Relaxed structures from a DFT study of Al substituting for Ni at the asymmetric 35.4° grain boundary (1 -4 1)/(-11 -4 5) (Σ27) in CsCl-type NiAl

They can include metastable forms and reference structures, such as a clean host or a free molecule. Learned potentials proposed many of the starting structures, and made any amorphous part.

A form of the boundary (Al145Ni129), relaxed in r2SCAN:
274
Lattice="9.498 0 0.0056 -4.3173 10.99 -0.0082 0.1971 4.0418 32.0907" pbc="T T T"
Al 0.854 1.832 0.022
Ni 5.622 1.84 0.006
Ni -2.159 5.495 0
Al 2.59 5.495 0
Ni -0.423 9.133 -0.004
Ni -3.004 8.119 0.589
Al 1.749 8.113 0.636
Ni 3.028 0.821 0.685
Al 7.769 0.808 0.677
Al 0.004 4.502 0.674
Ni 4.743 4.488 0.704
Ni 3.918 7.09 1.346
Al 0.862 10.795 1.342
Ni 2.128 3.486 1.356
Al 6.865 3.476 1.382
Al -0.878 7.124 1.369
Ni -3.873 10.781 1.369
Ni -0.45 2.484 2.039
Al -1.715 9.723 2.018
Ni 3.022 9.745 1.99
Al 4.289 2.465 2.062
Ni 1.279 6.107 2.065
Al 6.089 6.131 2.061
Al 5.221 8.723 2.62
Al 1.726 1.459 2.707
Ni 6.469 1.45 2.702
Ni -1.283 5.059 2.672
Al 3.428 5.062 2.715
Ni 0.506 8.711 2.652
Al 2.638 7.714 3.339
Al 4.304 11.396 3.347
Al 0.847 4.092 3.412
Ni 5.578 4.101 3.446
Ni -0.453 11.408 3.368
Ni 4.728 6.637 4.038
Ni -3.002 10.405 4
Al 1.744 10.379 3.983
Al 7.763 3.112 4.083
Al -0.091 6.706 4.054
Ni 2.953 3.096 4.186
Al -0.8 9.335 4.608
Ni 0.399 2.088 4.71
Al 5.116 2.06 4.718
Al 6.961 5.63 4.732
Ni 2.145 5.693 4.75
Ni 4.045 9.25 4.693
Al 6.282 8.186 5.021
Ni 7.322 1.138 5.338
Ni 1.308 8.229 5.274
Al 2.557 1.051 5.465
Ni -0.33 4.716 5.53
Al 4.249 4.688 5.553
Al 5.162 11.044 5.938
Ni 0.447 11.072 6.005
Ni 6.331 3.6 6.109
Al 3.472 7.265 6.059
Ni -1.287 7.222 6.231
Al 1.709 3.664 6.277
Al 2.649 10.036 6.442
Ni -2.225 9.891 6.454
Ni 5.697 6.304 6.673
Ni 3.843 2.629 6.929
Al 8.696 2.58 6.871
Al 1.134 6.311 6.945
Al 0.029 8.977 7.156
Al 7.637 5.004 7.398
Al 5.271 8.583 7.401
Al 6.063 1.695 7.506
Al -0.75 11.472 8.124
Al 5.168 4.397 8.343
Ni 0.324 4.409 8.404
Ni 1.438 10.524 8.364
Al -3.329 10.848 8.361
Ni 3.962 6.617 8.479
Al 2.674 8.55 8.53
Ni -2.017 8.75 8.559
Al -0.72 6.771 8.714
Al 1.778 2.399 8.772
Al 3.565 11.218 9.176
Al 6.129 6.961 9.525
Al 2.673 4.815 9.629
Ni 1.484 6.819 9.576
Ni 4.921 9.147 9.647
Al 0.116 9.135 9.735
Ni 3.985 2.725 9.824
Ni 7.463 4.937 9.838
Al 8.667 2.806 9.898
Al 0.99 11.692 10.35
Ni -3.875 11.762 10.426
Ni 4.847 5.28 10.719
Ni 2.322 9.633 10.681
Al -2.46 9.652 10.701
Al 3.572 7.428 10.796
Al 0.092 5.348 10.921
Ni -1.28 7.515 10.872
Al 6.129 3.245 11.031
Ni 1.381 3.231 11.062
Al -1.594 12.168 11.346
Ni 3.167 12.188 11.468
Al 4.44 10.086 11.79
Al 1.001 7.9 11.925
Ni 5.705 7.946 11.932
Ni -0.303 10.062 11.863
Ni 2.251 5.759 12.013
Al 6.945 5.818 12.063
Al 3.556 3.709 12.177
Ni 8.266 3.73 12.215
Ni 4.879 1.657 12.499
Al 0.117 1.694 12.59
Al 1.865 10.549 12.873
Ni -2.878 10.624 12.85
Ni 3.151 8.418 13.046
Al -1.635 8.442 13.099
Ni -0.383 6.314 13.196
Al 4.398 6.275 13.17
Al 0.94 4.207 13.377
Ni 5.678 4.172 13.367
Ni 2.289 2.135 13.647
Al 7.003 2.126 13.67
Al -0.727 11.046 13.984
Ni 4.023 11.048 13.974
Ni 0.557 8.914 14.194
Al 5.303 8.92 14.181
Al 1.819 6.775 14.332
Ni 6.543 6.779 14.321
Ni 3.095 4.663 14.489
Al 7.84 4.678 14.517
Al 4.424 2.585 14.766
Ni 9.142 2.604 14.785
Al -3.327 11.508 15.073
Ni 1.431 11.499 15.101
Ni -2.034 9.413 15.321
Al 2.724 9.385 15.313
Al -0.768 7.266 15.484
Ni 3.997 7.258 15.477
Ni 0.504 5.138 15.646
Al 5.26 5.143 15.645
Ni 6.571 3.041 15.905
Al 1.819 3.059 15.886
Ni -1.175 11.974 16.188
Al 3.577 11.957 16.207
Al 0.136 9.872 16.448
Ni 4.893 9.877 16.447
Al 6.165 7.749 16.608
Ni 1.4 7.758 16.616
Al 2.673 5.63 16.78
Ni 7.431 5.603 16.772
Ni 3.966 3.517 16.992
Al 8.723 3.507 17.02
Ni -3.745 12.411 17.307
Al 0.972 12.43 17.327
Al -2.444 10.337 17.575
Ni 2.302 10.353 17.604
Ni -1.147 8.236 17.772
Al 3.577 8.241 17.761
Al 0.094 6.095 17.911
Ni 4.84 6.102 17.898
Ni 1.374 3.967 18.119
Al 6.123 3.969 18.109
Al -1.607 12.889 18.423
Ni 3.108 12.88 18.446
Ni -0.281 10.843 18.726
Al 4.457 10.809 18.715
Al 0.998 8.74 18.923
Ni 5.779 8.702 18.896
Ni 2.245 6.597 19.047
Al 7.032 6.574 18.993
Ni 8.275 4.391 19.242
Al 3.531 4.466 19.22
Al 5.28 13.321 19.502
Ni 0.518 13.358 19.593
Ni -2.869 11.285 19.877
Al 1.84 11.306 19.916
Al -1.549 9.197 20.03
Ni 3.145 9.256 20.08
Ni 5.699 4.953 20.229
Ni -0.308 7.069 20.16
Al 4.395 7.116 20.168
Al 0.957 4.929 20.302
Ni 2.23 2.827 20.624
Al 6.991 2.847 20.747
Ni 4.015 11.784 21.03
Al -0.732 11.77 21.062
Ni 6.676 7.5 21.22
Al 5.304 9.667 21.172
Al 1.824 7.587 21.296
Ni 3.075 5.382 21.412
Al 7.856 5.364 21.391
Ni 0.55 9.736 21.373
Al 4.407 3.323 21.743
Ni 9.271 3.253 21.667
Al -3.271 12.209 22.194
Ni -2.067 10.078 22.254
Ni 1.412 12.29 22.269
Ni 0.476 5.868 22.445
Al 5.281 5.881 22.358
Ni 3.913 8.196 22.516
Al 2.724 10.2 22.464
Al -0.732 8.054 22.568
Al 1.831 3.797 22.916
Al 3.619 12.616 23.321
Al 6.116 8.244 23.378
Ni 7.414 6.266 23.534
Al 2.722 6.466 23.562
Ni 1.435 8.398 23.614
Al 8.726 4.167 23.732
Ni 3.959 4.492 23.729
Al 0.229 10.618 23.75
Ni 5.072 10.606 23.689
Al 6.146 3.543 23.969
Al -0.666 13.32 24.586
Al 0.126 6.433 24.692
Al -2.24 10.011 24.695
Al 5.368 6.039 24.937
Al 4.262 8.705 25.148
Al -3.3 12.435 25.222
Ni 1.553 12.386 25.163
Ni -0.3 8.711 25.419
Ni 7.622 5.124 25.639
Al 2.747 4.979 25.651
Al 3.688 11.351 25.816
Ni 6.684 7.793 25.862
Al 1.924 7.75 26.034
Ni -0.934 11.415 25.983
Ni 4.949 3.943 26.088
Al 0.234 3.971 26.155
Al 1.147 10.327 26.54
Ni 5.726 10.299 26.563
Al 2.839 13.964 26.628
Ni 4.089 6.786 26.819
Ni -1.925 13.877 26.755
Al -0.885 6.829 27.072
Ni 3.252 9.322 27.343
Ni 1.351 5.766 27.399
Al -1.564 9.385 27.361
Ni 4.997 12.928 27.382
Al 0.28 12.956 27.375
Al 6.196 5.681 27.485
Ni 2.443 11.919 27.907
Al 5.487 8.31 28.038
Al -2.366 11.903 28.009
Al 3.653 4.637 28.11
Ni 8.399 4.61 28.092
Ni 0.668 8.379 28.055
Ni -0.181 10.914 28.646
Al 1.092 3.619 28.745
Al 4.55 10.923 28.681
Ni 1.532 14.597 28.717
Al 2.759 7.302 28.754
Ni 4.891 6.304 29.44
Al 1.969 9.954 29.377
Ni 6.679 9.957 29.421
Ni -1.073 13.565 29.391
Al 3.67 13.557 29.386
Al 0.176 6.292 29.473
Al -0.692 8.884 30.032
Ni 4.118 8.909 30.028
Al 1.108 12.55 30.03
Ni 2.375 5.27 30.103
Al 7.111 5.293 30.075
Ni 5.847 12.532 30.054
Ni 9.269 4.234 30.723
Ni 1.478 7.925 30.747
Al 6.275 7.892 30.724
Al -1.469 11.54 30.71
Ni 3.269 11.529 30.737
Al 4.534 4.22 30.75
Ni 0.654 10.527 31.389
Al 5.393 10.514 31.419
Al -2.373 14.207 31.415
Ni 2.369 14.194 31.407
Al 3.648 6.903 31.456
Ni 8.401 6.897 31.504
Al 4.543 13.183 32.071

A form of the boundary (Al143Ni127), relaxed in r2SCAN:
270
Lattice="9.498 0 -0.0004 -4.3173 10.99 -0.0037 -0.0639 3.9668 31.816" pbc="T T T"
Al 0.849 1.841 0.01
Ni 5.59 1.849 0.027
Ni -2.159 5.495 0
Al 2.59 5.495 0
Ni -2.995 8.112 0.63
Al 1.754 8.116 0.639
Ni 3.02 0.831 0.678
Al 7.772 0.81 0.679
Al 0.007 4.497 0.675
Ni 4.731 4.481 0.719
Al -0.835 7.099 1.303
Al 0.863 10.789 1.343
Ni 2.133 3.481 1.373
Al 6.885 3.484 1.392
Ni 3.886 7.101 1.366
Ni -3.872 10.783 1.361
Ni -0.441 2.48 2.047
Al 6.046 6.091 2.039
Ni 3.029 9.735 2.025
Al -1.715 9.761 1.986
Al 4.291 2.458 2.07
Ni 1.311 6.111 2.086
Ni 0.464 8.704 2.622
Al 1.722 1.447 2.719
Ni 6.48 1.441 2.692
Ni -1.274 5.112 2.707
Al 3.447 5.072 2.722
Al 5.22 8.717 2.653
Al 8.64 0.421 3.349
Ni -2.078 7.669 3.304
Al 0.846 4.082 3.409
Al 2.582 7.739 3.424
Ni -0.449 11.409 3.38
Ni 5.564 4.091 3.468
Ni -3.028 10.374 4.014
Al 1.723 10.363 3.994
Al 7.749 3.106 4.076
Al 0.046 6.73 4.135
Ni 4.721 6.679 4.068
Ni 2.975 3.098 4.184
Al -0.804 9.324 4.58
Al 5.131 2.037 4.717
Ni 0.382 2.088 4.733
Ni 2.191 5.645 4.735
Al 6.912 5.663 4.748
Ni 3.98 9.347 4.661
Ni 7.346 1.074 5.331
Al 6.127 8.278 5.265
Al 2.548 1.045 5.441
Ni -0.37 4.682 5.491
Al 4.279 4.727 5.594
Ni 0.44 11.047 5.998
Ni 6.331 3.57 6.09
Al 3.47 7.328 6.064
Al 5.22 11.023 6.064
Ni -1.297 7.181 6.163
Al 1.708 3.627 6.26
Ni -2.12 9.899 6.432
Al 2.671 9.992 6.483
Al 1.115 6.215 6.806
Ni 5.722 6.448 6.795
Ni 3.857 2.591 6.875
Al 8.654 2.571 6.855
Al 0.072 8.875 7.02
Al 7.599 5.033 7.367
Al 6.031 1.653 7.506
Al 5.062 8.765 7.765
Al -0.932 11.398 8.062
Ni 0.262 4.372 8.344
Al 5.093 4.359 8.295
Ni -2.076 8.53 8.34
Ni 1.365 10.442 8.307
Ni -3.376 10.842 8.295
Ni 3.89 6.591 8.411
Al 2.238 8.222 8.496
Al 1.587 2.253 8.689
Al -0.573 6.734 8.684
Al 3.647 11.045 8.993
Al 6.064 6.882 9.437
Al 2.453 4.924 9.489
Al -0.131 9.2 9.624
Ni 3.838 2.726 9.724
Al 8.532 2.747 9.785
Ni 7.418 4.905 9.772
Al 0.862 11.689 10.213
Al -2.747 9.608 10.367
Ni -4.004 11.768 10.383
Ni 4.674 5.273 10.624
Al 3.47 7.437 10.648
Ni 2.135 9.589 10.556
Ni -1.417 7.492 10.747
Al 6.001 3.228 10.907
Ni 1.268 3.252 10.937
Al 0.005 5.335 10.862
Al -1.737 12.114 11.175
Ni 3.025 12.103 11.308
Al 4.308 10.004 11.569
Ni -0.462 10.036 11.738
Al 0.857 7.877 11.77
Ni 5.614 7.899 11.807
Ni 2.135 5.738 11.965
Al 6.83 5.776 11.959
Al 3.422 3.677 12.051
Ni 8.137 3.674 12.093
Ni 4.74 1.619 12.359
Al -0.023 1.656 12.485
Ni -3.023 10.543 12.647
Al 1.715 10.509 12.739
Ni 3.018 8.374 12.857
Al 4.281 6.247 13.048
Al -1.773 8.415 12.959
Ni -0.492 6.307 13.082
Ni 5.54 4.136 13.23
Al 0.803 4.168 13.273
Ni 2.157 2.098 13.495
Al 6.865 2.077 13.528
Al -0.884 11.012 13.847
Ni 3.878 10.99 13.814
Al 5.161 8.88 14.029
Ni 0.408 8.886 14.061
Ni 6.424 6.742 14.202
Al 1.69 6.756 14.212
Ni 2.965 4.632 14.377
Al 7.714 4.641 14.386
Al 4.288 2.543 14.631
Ni 8.997 2.567 14.666
Al -3.469 11.462 14.908
Ni 1.284 11.449 14.977
Al 2.583 9.339 15.154
Ni -2.185 9.373 15.18
Ni 3.86 7.225 15.336
Al -0.904 7.235 15.353
Ni 0.375 5.11 15.524
Al 5.133 5.108 15.51
Al 1.679 3.025 15.757
Ni 6.438 3.006 15.763
Ni -1.322 11.939 16.054
Al 3.436 11.921 16.061
Al -0.018 9.837 16.308
Ni 4.741 9.835 16.293
Ni 1.255 7.72 16.482
Al 6.019 7.711 16.464
Ni 7.3 5.572 16.638
Al 2.532 5.606 16.663
Ni 3.831 3.496 16.841
Al 8.584 3.484 16.909
Ni -3.881 12.379 17.151
Al 0.827 12.403 17.187
Al -2.599 10.304 17.431
Ni 2.15 10.314 17.44
Ni -1.309 8.203 17.616
Al 3.425 8.19 17.606
Al -0.045 6.065 17.789
Ni 4.707 6.059 17.757
Al 6 3.933 17.97
Ni 1.238 3.956 18.003
Ni 2.959 12.847 18.322
Al -1.75 12.868 18.29
Al 4.312 10.778 18.544
Ni -0.425 10.81 18.588
Ni 5.607 8.638 18.735
Al 0.834 8.698 18.769
Al 6.888 6.53 18.858
Ni 2.097 6.571 18.96
Al 3.4 4.436 19.079
Ni 8.138 4.402 19.17
Al 5.139 13.29 19.332
Ni 0.376 13.326 19.458
Ni -3.022 11.272 19.724
Al 1.693 11.268 19.767
Al -1.715 9.17 19.858
Ni 2.981 9.207 19.852
Ni -0.498 7.047 20.011
Al 4.259 7.068 20.047
Ni 5.578 4.91 20.079
Al 0.808 4.942 20.248
Ni 2.09 2.843 20.509
Al 6.853 2.831 20.642
Al -0.885 11.718 20.911
Ni 3.847 11.693 20.881
Al 5.11 9.61 20.955
Ni 6.533 7.453 21.07
Al 1.646 7.508 21.17
Ni 0.441 9.672 21.194
Ni 2.98 5.357 21.262
Ni 9.119 3.177 21.435
Al 7.862 5.337 21.451
Al 4.254 3.257 21.605
Ni -2.303 10.04 22.045
Al -3.417 12.198 22.033
Ni 1.278 12.219 22.093
Al 5.247 5.745 22.194
Al 2.662 10.022 22.328
Al -0.949 8.063 22.381
Al 1.469 3.901 22.825
Al 5.688 8.211 23.134
Al 3.528 12.692 23.128
Al 2.878 6.724 23.322
Ni 1.225 8.354 23.406
Ni 8.491 4.103 23.523
Ni 3.75 4.504 23.511
Ni 7.191 6.415 23.477
Al 0.022 10.586 23.522
Ni 4.853 10.574 23.473
Al 6.047 3.548 23.756
Al 0.053 6.18 24.052
Al -0.915 13.293 24.312
Al -2.484 9.913 24.45
Al 5.043 6.07 24.798
Ni 1.258 12.355 24.943
Ni -0.607 8.498 25.022
Al 4 8.73 25.012
Al -3.539 12.374 24.962
Al 2.444 4.953 25.334
Ni 7.235 5.046 25.385
Al 3.407 11.318 25.558
Ni 6.412 7.764 25.655
Ni -1.216 11.375 25.727
Al -0.105 3.922 25.753
Ni 4.675 3.899 25.82
Al 1.645 7.618 25.754
Al 0.836 10.218 26.224
Ni 5.485 10.264 26.326
Al 2.567 13.901 26.377
Ni -2.231 13.872 26.486
Al -1.012 6.667 26.552
Al -1.797 9.282 27.07
Ni 2.925 9.3 27.083
Al -0.015 12.908 27.1
Ni 4.733 12.857 27.085
Ni 1.136 5.598 27.157
Al 5.92 5.621 27.237
Ni 2.14 11.847 27.633
Al 5.07 8.215 27.682
Ni 0.394 8.267 27.75
Al -2.633 11.839 27.742
Al 3.392 4.582 27.824
Ni 8.143 4.572 27.804
Ni -0.449 10.855 28.349
Al 2.533 7.207 28.393
Al 4.269 10.864 28.409
Ni 1.247 14.526 28.433
Ni 7.193 7.276 28.514
Al -3.525 14.524 28.469
Ni 6.39 9.834 29.11
Al 1.668 9.873 29.095
Ni -1.365 13.505 29.125
Al 3.393 13.498 29.099
Al -0.105 6.229 29.165
Ni 4.652 6.241 29.195
Ni 3.804 8.834 29.731
Al 0.824 12.488 29.747
Ni 2.087 5.21 29.792
Al 6.83 5.184 29.831
Al -0.93 8.854 29.778
Ni 5.556 12.466 29.771
Al -1.77 11.462 30.425
Ni 2.983 11.465 30.444
Al 4.252 4.156 30.474
Ni 8.987 4.163 30.456
Ni 1.23 7.844 30.452
Al 5.95 7.846 30.515
Al 5.108 10.448 31.142
Ni 0.385 10.464 31.099
Al -2.656 14.135 31.139
Ni 2.096 14.115 31.139
Al 3.361 6.829 31.178
Ni 8.111 6.834 31.187
Ni -0.475 13.096 31.79
Al 4.266 13.104 31.808

A form of the boundary (Al143Ni127), relaxed in r2SCAN:
270
Lattice="9.498 0 -0.0007 -4.3173 10.99 -0.0022 -0.1174 3.8483 31.6765" pbc="T T T"
Al 0.857 1.858 0.011
Ni 5.59 1.855 0.039
Ni -2.159 5.495 0
Al 2.59 5.495 0
Ni -2.995 8.102 0.61
Al 1.745 8.113 0.646
Ni 3.021 0.831 0.673
Al 7.761 0.819 0.683
Al 0.006 4.511 0.682
Ni 4.736 4.476 0.729
Al -0.845 7.106 1.319
Ni -3.88 10.783 1.315
Al 0.852 10.788 1.347
Ni 2.134 3.489 1.369
Al 6.892 3.497 1.401
Ni 3.885 7.084 1.359
Ni -0.431 2.492 2.046
Al 6.063 6.097 2.044
Al -1.716 9.749 1.978
Ni 3.023 9.735 2.013
Al 4.281 2.449 2.073
Ni 1.309 6.108 2.089
Ni 0.443 8.715 2.632
Al 5.225 8.706 2.623
Al 1.726 1.451 2.701
Ni 6.472 1.452 2.682
Ni -1.253 5.129 2.734
Al 3.443 5.059 2.733
Al 8.634 0.428 3.312
Al 0.862 4.075 3.425
Ni -2.074 7.696 3.373
Al 2.583 7.739 3.408
Ni -0.487 11.379 3.413
Ni 5.566 4.085 3.465
Ni 4.717 6.669 4.039
Al 1.711 10.347 3.977
Ni -3.045 10.386 3.95
Al 7.779 3.132 4.081
Al 0.076 6.761 4.148
Ni 2.978 3.067 4.2
Ni 3.995 9.363 4.595
Ni 0.402 2.024 4.72
Al 5.114 2.019 4.684
Al -0.895 9.365 4.676
Ni 2.201 5.654 4.757
Al 6.905 5.668 4.757
Ni 7.338 1.095 5.263
Al 6.066 8.318 5.282
Al 2.525 0.957 5.509
Ni -0.285 4.74 5.503
Al 4.277 4.746 5.616
Ni 6.286 3.525 6.041
Al 3.516 7.36 6.024
Al 5.244 10.944 6.039
Ni 0.479 11.048 5.968
Ni -1.292 7.233 6.135
Al 1.718 3.603 6.232
Al 2.742 10.072 6.429
Al 8.677 2.522 6.799
Ni 3.867 2.564 6.844
Ni 5.778 6.478 6.861
Al 0.361 8.774 6.856
Al 1.266 6.182 6.964
Al 7.591 4.906 7.276
Ni 4.782 8.905 7.409
Al 6.072 1.648 7.496
Al -2.304 8.823 7.653
Al -0.87 11.404 8.053
Ni 1.357 10.437 8.25
Ni -3.249 10.872 8.185
Ni 0.24 4.326 8.309
Al 5.119 4.303 8.271
Ni 3.764 6.415 8.311
Al 2.588 8.424 8.383
Al -0.834 6.724 8.527
Al 1.586 2.205 8.638
Al 3.732 10.929 8.902
Al 5.881 7.004 9.339
Al 2.519 4.677 9.456
Ni 1.352 6.735 9.457
Al -0.06 9.057 9.497
Ni 3.857 2.62 9.672
Al 8.489 2.713 9.706
Ni 7.296 4.935 9.66
Al 0.863 11.603 10.187
Al -2.736 9.592 10.278
Ni -4.011 11.719 10.309
Ni 2.129 9.522 10.495
Ni 4.689 5.218 10.587
Al 3.429 7.355 10.62
Ni -1.491 7.48 10.647
Al 5.99 3.169 10.848
Al -0.077 5.276 10.755
Ni 1.212 3.159 10.909
Al -1.75 12.058 11.127
Ni 3.025 12.062 11.236
Al 4.29 9.955 11.495
Ni -0.497 9.944 11.618
Al 0.818 7.809 11.728
Ni 5.571 7.865 11.71
Ni 2.088 5.664 11.839
Al 6.803 5.746 11.884
Al 3.396 3.62 11.994
Ni 8.107 3.633 12.022
Ni 4.714 1.57 12.297
Al -0.057 1.597 12.424
Ni -3.05 10.49 12.574
Al 1.682 10.456 12.664
Ni 2.998 8.354 12.811
Al -1.804 8.354 12.882
Ni -0.54 6.235 13.027
Al 4.242 6.202 12.981
Al 0.77 4.119 13.202
Ni 5.518 4.094 13.157
Ni 2.122 2.042 13.434
Al 6.841 2.028 13.459
Ni 3.845 10.935 13.747
Al -0.909 10.947 13.753
Ni 0.38 8.825 13.98
Al 5.135 8.827 13.957
Al 1.664 6.697 14.13
Ni 6.387 6.695 14.122
Ni 2.934 4.583 14.296
Al 7.679 4.584 14.326
Al 4.259 2.496 14.562
Ni 8.972 2.503 14.607
Al -3.495 11.402 14.838
Ni 1.247 11.403 14.887
Ni -2.211 9.317 15.099
Al 2.549 9.287 15.093
Al -0.935 7.178 15.286
Ni 3.834 7.171 15.27
Al 5.103 5.054 15.445
Ni 0.345 5.056 15.455
Al 1.658 2.972 15.687
Ni 6.407 2.951 15.707
Ni -1.346 11.88 15.97
Al 3.403 11.859 15.991
Al -0.042 9.777 16.233
Ni 4.716 9.775 16.223
Ni 1.226 7.66 16.407
Al 5.996 7.653 16.392
Al 2.512 5.544 16.585
Ni 7.271 5.514 16.579
Ni 3.814 3.428 16.79
Al 8.556 3.429 16.84
Ni -3.911 12.328 17.07
Al 0.802 12.335 17.115
Al -2.619 10.247 17.352
Ni 2.127 10.248 17.382
Al 3.397 8.134 17.547
Ni -1.326 8.136 17.555
Al -0.074 6.004 17.72
Ni 4.681 6.006 17.697
Ni 1.216 3.896 17.93
Al 5.97 3.884 17.925
Al -1.78 12.803 18.219
Ni 2.939 12.789 18.244
Ni -0.457 10.737 18.52
Al 4.291 10.712 18.475
Al 0.819 8.629 18.696
Ni 5.601 8.597 18.651
Al 6.865 6.477 18.795
Ni 2.063 6.477 18.867
Al 3.379 4.375 19.014
Ni 8.111 4.341 19.104
Al 5.118 13.234 19.254
Ni 0.347 13.261 19.38
Ni -3.046 11.198 19.656
Al 1.665 11.211 19.684
Al -1.742 9.085 19.793
Ni 2.973 9.167 19.839
Al 4.243 7.022 19.949
Ni -0.51 6.966 19.968
Ni 5.558 4.888 20.059
Al 0.771 4.876 20.182
Ni 2.036 2.769 20.441
Al 6.811 2.773 20.551
Al -0.929 11.662 20.83
Ni 3.849 11.672 20.768
Al 5.138 9.555 20.922
Ni 6.551 7.351 21.03
Al 1.632 7.476 21.057
Ni 0.372 9.613 21.09
Ni 2.932 5.309 21.182
Ni 9.072 3.112 21.368
Al 7.797 5.239 21.4
Al 4.198 3.228 21.49
Ni -2.235 9.896 22.017
Al -3.429 12.118 21.971
Ni 1.203 12.211 22.005
Al 5.121 5.774 22.18
Ni 3.709 8.096 22.221
Al 2.542 10.154 22.221
Al -0.82 7.827 22.338
Al 1.329 3.903 22.776
Al 3.475 12.626 23.039
Al 5.895 8.107 23.15
Al 2.473 6.407 23.294
Ni 3.704 4.394 23.428
Ni 1.297 8.416 23.367
Al -0.058 10.528 23.407
Ni 4.821 10.505 23.369
Ni 8.309 3.96 23.492
Al 5.931 3.427 23.625
Al 7.365 6.008 24.024
Al -1.011 13.184 24.182
Ni 0.279 5.926 24.268
Al -2.53 9.925 24.401
Al 3.795 8.649 24.714
Al 4.7 6.057 24.822
Ni -0.717 8.353 24.816
Ni 1.194 12.267 24.834
Al -3.616 12.309 24.879
Al 2.319 4.759 25.248
Al 3.343 11.228 25.445
Ni 6.353 7.598 25.542
Al -0.183 3.887 25.639
Ni -1.225 11.306 25.637
Ni 4.581 3.783 25.709
Al 1.545 7.471 25.653
Al 0.784 10.085 26.062
Ni 5.346 10.091 26.174
Al 2.535 13.874 26.169
Al -1.005 6.513 26.395
Ni -2.277 13.736 26.414
Al -1.844 9.163 26.92
Ni 2.86 9.177 26.92
Al 5.956 5.466 27.001
Al -0.053 12.812 26.994
Ni 4.659 12.808 26.957
Ni 1.065 5.469 27.082
Al 4.985 8.07 27.53
Ni 2.083 11.764 27.477
Ni 0.344 8.163 27.639
Al -2.719 11.699 27.597
Ni 8.106 4.445 27.727
Al 3.35 4.484 27.7
Ni -0.505 10.746 28.213
Ni 5.548 3.452 28.264
Al 2.478 7.092 28.269
Ni 7.135 7.136 28.304
Al 4.199 10.756 28.253
Al -3.573 14.403 28.365
Ni 6.313 9.702 28.943
Al 1.618 9.772 28.945
Ni 4.617 6.116 29.045
Ni -1.411 13.38 28.996
Al 3.335 13.38 28.976
Al -0.164 6.125 29.054
Al -1.002 8.734 29.633
Ni 3.752 8.723 29.588
Ni 5.492 12.339 29.632
Al 0.78 12.382 29.605
Ni 2.038 5.096 29.665
Al 6.777 5.082 29.699
Al 4.209 4.043 30.33
Ni 1.176 7.747 30.318
Al -1.831 11.334 30.276
Ni 2.927 11.342 30.309
Ni 8.941 4.048 30.363
Al 5.906 7.725 30.358
Ni 0.324 10.355 30.948
Al 3.316 6.718 31.031
Al 5.055 10.32 30.995
Al -2.7 14.012 30.995
Ni 2.04 14 31.004
Ni 8.056 6.729 31.068
Ni -0.529 12.976 31.638
Al 4.204 12.973 31.666
